Relaxed structures: Fm-3m Ag(110) on P-4m2 Ga2AsP(100) [zincblende (110)]

2 cells of Ag(110) on 1 of Ga2AsP(100), with [001] along [010]; the film is strained by −3.7% and −4.2% in the plane and +5.0% along its normal. The learned potential PET-MAD placed the film on the substrate, for up to three pairs of terminations. DFT then relaxed up to 6 Å on each side of the interface, with the rest of the substrate held and the rest of the film rigid, and the same atoms of each slab alone.

The interface (Ag16As6Ga12P6), relaxed in r2SCAN+rVV10:
40
Lattice="3.9122 0 0 0 5.5611 0 0 0 48" pbc="T T F"
As 0 0.17 6.835
Ga 1.956 4.547 7.571
Ga 0.007 1.435 8.957
P 1.962 2.784 9.104
As 0.004 0.038 10.997
Ga 1.96 4.15 11.054
Ga 0 1.439 12.982
P 1.956 2.781 12.982
As 0 0 14.938
Ga 1.956 4.122 14.938
Ga 0 1.439 16.894
P 1.956 2.781 16.894
As 0 0 18.85
Ga 1.956 4.122 18.85
Ga 0 1.439 20.806
P 1.956 2.781 20.806
As 0 0 22.762
Ga 1.956 4.122 22.762
Ga 3.91 1.432 24.745
P 1.954 2.773 24.691
Ga 1.953 4.16 26.592
As 3.909 0.018 26.737
P 1.95 2.86 28.551
Ga 3.907 1.513 28.683
Ag 1.959 4.25 30.575
Ag 1.959 1.394 30.685
Ag 0.003 0.057 32.11
Ag 0.003 2.84 32.137
Ag 1.959 4.244 33.617
Ag 1.959 1.456 33.669
Ag 0.004 0.068 35.159
Ag 0.003 2.86 35.158
Ag 1.96 1.464 36.677
Ag 1.96 4.244 36.677
Ag 0.001 0.075 38.182
Ag 0.001 2.856 38.182
Ag 1.955 1.462 39.729
Ag 1.955 4.243 39.729
Ag 3.909 0.072 41.176
Ag 3.909 2.852 41.176

The strained slab of Fm-3m Ag(110) alone (Ag16), relaxed in r2SCAN+rVV10:
16
Lattice="3.9122 0 0 0 5.5611 0 0 0 24" pbc="T T F"
Ag 1.956 1.478 6.741
Ag 1.956 4.259 6.741
Ag 0.001 0.088 8.188
Ag 0.001 2.868 8.188
Ag 1.959 1.479 9.735
Ag 1.959 4.259 9.735
Ag 0.004 0.088 11.24
Ag 0.004 2.868 11.24
Ag 1.96 1.477 12.76
Ag 1.96 4.258 12.76
Ag 0.002 0.089 14.265
Ag 0.002 2.869 14.265
Ag 1.956 1.476 15.812
Ag 1.956 4.256 15.812
Ag 3.91 0.085 17.259
Ag 3.91 2.866 17.259

The interface (Ag16As6Ga12P6), relaxed in r2SCAN+rVV10:
40
Lattice="3.9122 0 0 0 5.5611 0 0 0 48" pbc="T T F"
P 1.956 2.947 6.808
Ga 3.911 1.808 7.349
Ga 1.962 4.116 8.876
As 0.005 5.553 8.919
Ga 0.002 1.444 10.89
P 1.958 2.796 10.877
As 0 0 12.837
Ga 1.956 4.122 12.837
Ga 0 1.439 14.793
P 1.956 2.781 14.793
As 0 0 16.75
Ga 1.956 4.122 16.75
Ga 0 1.439 18.706
P 1.956 2.781 18.706
As 0 0 20.662
Ga 1.956 4.122 20.662
Ga 0 1.439 22.618
P 1.956 2.781 22.618
As 3.909 0.005 24.575
Ga 1.952 4.13 24.576
Ga 0.014 1.465 26.517
P 1.963 2.795 26.536
Ga 1.894 4.202 28.43
As 3.83 0.104 28.53
Ag 0.61 1.504 30.587
Ag 0.623 4.214 30.719
Ag 2.537 2.856 32.144
Ag 2.569 0.09 32.163
Ag 0.597 1.479 33.654
Ag 0.592 4.259 33.685
Ag 2.544 0.092 35.19
Ag 2.562 2.866 35.186
Ag 0.596 1.479 36.704
Ag 0.596 4.259 36.704
Ag 2.549 0.091 38.209
Ag 2.549 2.871 38.209
Ag 0.591 1.477 39.756
Ag 0.591 4.258 39.756
Ag 2.545 0.087 41.203
Ag 2.545 2.868 41.203
